Relaxed crystal structures

PmIr2P2 (P4/nmm), relaxed in r2SCAN:
{"group": "P4/nmm", "origin": 2, "cell": {"a": 4.145, "c": 9.564}, "sites": [["Pm", "2c", 0.25, 0.25, 0.2576], ["Ir", "2a", 0.75, 0.25, 0], ["Ir", "2c", 0.25, 0.25, 0.6126], ["P", "2b", 0.75, 0.25, 0.5], ["P", "2c", 0.25, 0.25, 0.8602]]}

CaIr2P2 (I4/mmm), relaxed in r2SCAN:
{"group": "I4/mmm", "cell": {"a": 4, "c": 9.761}, "sites": [["Ca", "2a", 0, 0, 0], ["Ir", "4d", 0, 0.5, 0.25], ["P", "4e", 0, 0, 0.3852]]}

CaIr2P2 (P3121), relaxed in r2SCAN:
{"group": "P3_121", "cell": {"a": 6.614, "c": 7.053}, "sites": [["Ca", "3a", 0.395, 0, "1/3"], ["Ir", "3a", 0.8639, 0, "1/3"], ["Ir", "3b", 0.4862, 0, "5/6"], ["P", "6c", 0.1168, 0.777, 0.9569]]}

SrIr2P2 (P3121), relaxed in r2SCAN:
{"group": "P3_121", "cell": {"a": 6.728, "c": 7.109}, "sites": [["Sr", "3a", 0.3997, 0, "1/3"], ["Ir", "3a", 0.8708, 0, "1/3"], ["Ir", "3b", 0.49, 0, "5/6"], ["P", "6c", 0.1232, 0.7839, 0.9578]]}

MgIr2P2 (P3121), relaxed in r2SCAN:
{"group": "P3_121", "cell": {"a": 6.366, "c": 7.245}, "sites": [["Mg", "3a", 0.39, 0, "1/3"], ["Ir", "3a", 0.8454, 0, "1/3"], ["Ir", "3b", 0.4827, 0, "5/6"], ["P", "6c", 0.1043, 0.7646, 0.9538]]}

NaIr2P2 (P3121), relaxed in r2SCAN:
{"group": "P3_121", "cell": {"a": 6.587, "c": 6.978}, "sites": [["Na", "3a", 0.399, 0, "1/3"], ["Ir", "3a", 0.8605, 0, "1/3"], ["Ir", "3b", 0.4776, 0, "5/6"], ["P", "6c", 0.1108, 0.774, 0.9584]]}

LiIr2P2 (P3121), relaxed in r2SCAN:
{"group": "P3_121", "cell": {"a": 6.466, "c": 7.015}, "sites": [["Li", "3a", 0.398, 0, "1/3"], ["Ir", "3a", 0.8556, 0, "1/3"], ["Ir", "3b", 0.4729, 0, "5/6"], ["P", "6c", 0.1011, 0.765, 0.9564]]}

PmIr2P2 (P3121), relaxed in r2SCAN:
{"group": "P3_121", "cell": {"a": 6.677, "c": 7.074}, "sites": [["Pm", "3a", 0.3911, 0, "1/3"], ["Ir", "3a", 0.8665, 0, "1/3"], ["Ir", "3b", 0.5018, 0, "5/6"], ["P", "6c", 0.1243, 0.7811, 0.9496]]}

YIr2P2 (P3121), relaxed in r2SCAN:
{"group": "P3_121", "cell": {"a": 6.606, "c": 7.081}, "sites": [["Y", "3a", 0.3878, 0, "1/3"], ["Ir", "3a", 0.8637, 0, "1/3"], ["Ir", "3b", 0.5004, 0, "5/6"], ["P", "6c", 0.1202, 0.7763, 0.9483]]}

YIr2P2 (P4/nmm), relaxed in r2SCAN:
{"group": "P4/nmm", "origin": 2, "cell": {"a": 4.11, "c": 9.498}, "sites": [["Y", "2c", 0.25, 0.25, 0.2576], ["Ir", "2a", 0.75, 0.25, 0], ["Ir", "2c", 0.25, 0.25, 0.6144], ["P", "2b", 0.75, 0.25, 0.5], ["P", "2c", 0.25, 0.25, 0.8595]]}

ThIr2P2 (P3121), relaxed in r2SCAN:
{"group": "P3_121", "cell": {"a": 6.724, "c": 7.104}, "sites": [["Th", "3a", 0.3866, 0, "1/3"], ["Ir", "3a", 0.8667, 0, "1/3"], ["Ir", "3b", 0.5152, 0, "5/6"], ["P", "6c", 0.1332, 0.7851, 0.9432]]}

SmIr2P2 (P3121), relaxed in r2SCAN:
{"group": "P3_121", "cell": {"a": 6.663, "c": 7.072}, "sites": [["Sm", "3a", 0.3904, 0, "1/3"], ["Ir", "3a", 0.8659, 0, "1/3"], ["Ir", "3b", 0.5015, 0, "5/6"], ["P", "6c", 0.1235, 0.7802, 0.9494]]}

SmIr2P2 (C2), relaxed in r2SCAN:
{"group": "C2", "cell": {"a": 12.099, "b": 6.383, "c": 7.032, "beta": 95.44}, "sites": [["Sm", "2a", 0, 0, 0], ["Sm", "4c", 0.1875, 0.6053, 0.3284], ["Ir", "2a", 0, 0.5146, 0], ["Ir", "2b", 0, 0.8872, 0.5], ["Ir", "4c", 0.0698, 0.3049, 0.6745], ["Ir", "4c", 0.242, 0.1023, 0.1919], ["P", "4c", 0.0673, 0.6651, 0.7298], ["P", "4c", 0.1096, 0.1471, 0.39], ["P", "4c", 0.172, 0.3374, 0.972]]}

YIr2P2 (C2), relaxed in r2SCAN:
{"group": "C2", "cell": {"a": 12.136, "b": 6.269, "c": 7.029, "beta": 97}, "sites": [["Y", "2a", 0, 0, 0], ["Y", "4c", 0.1848, 0.6035, 0.3334], ["Ir", "2a", 0, 0.5113, 0], ["Ir", "2b", 0, 0.8795, 0.5], ["Ir", "4c", 0.0712, 0.2928, 0.6786], ["Ir", "4c", 0.2411, 0.0848, 0.2018], ["P", "4c", 0.0686, 0.6585, 0.7339], ["P", "4c", 0.1099, 0.1395, 0.3926], ["P", "4c", 0.1736, 0.3319, 0.98]]}
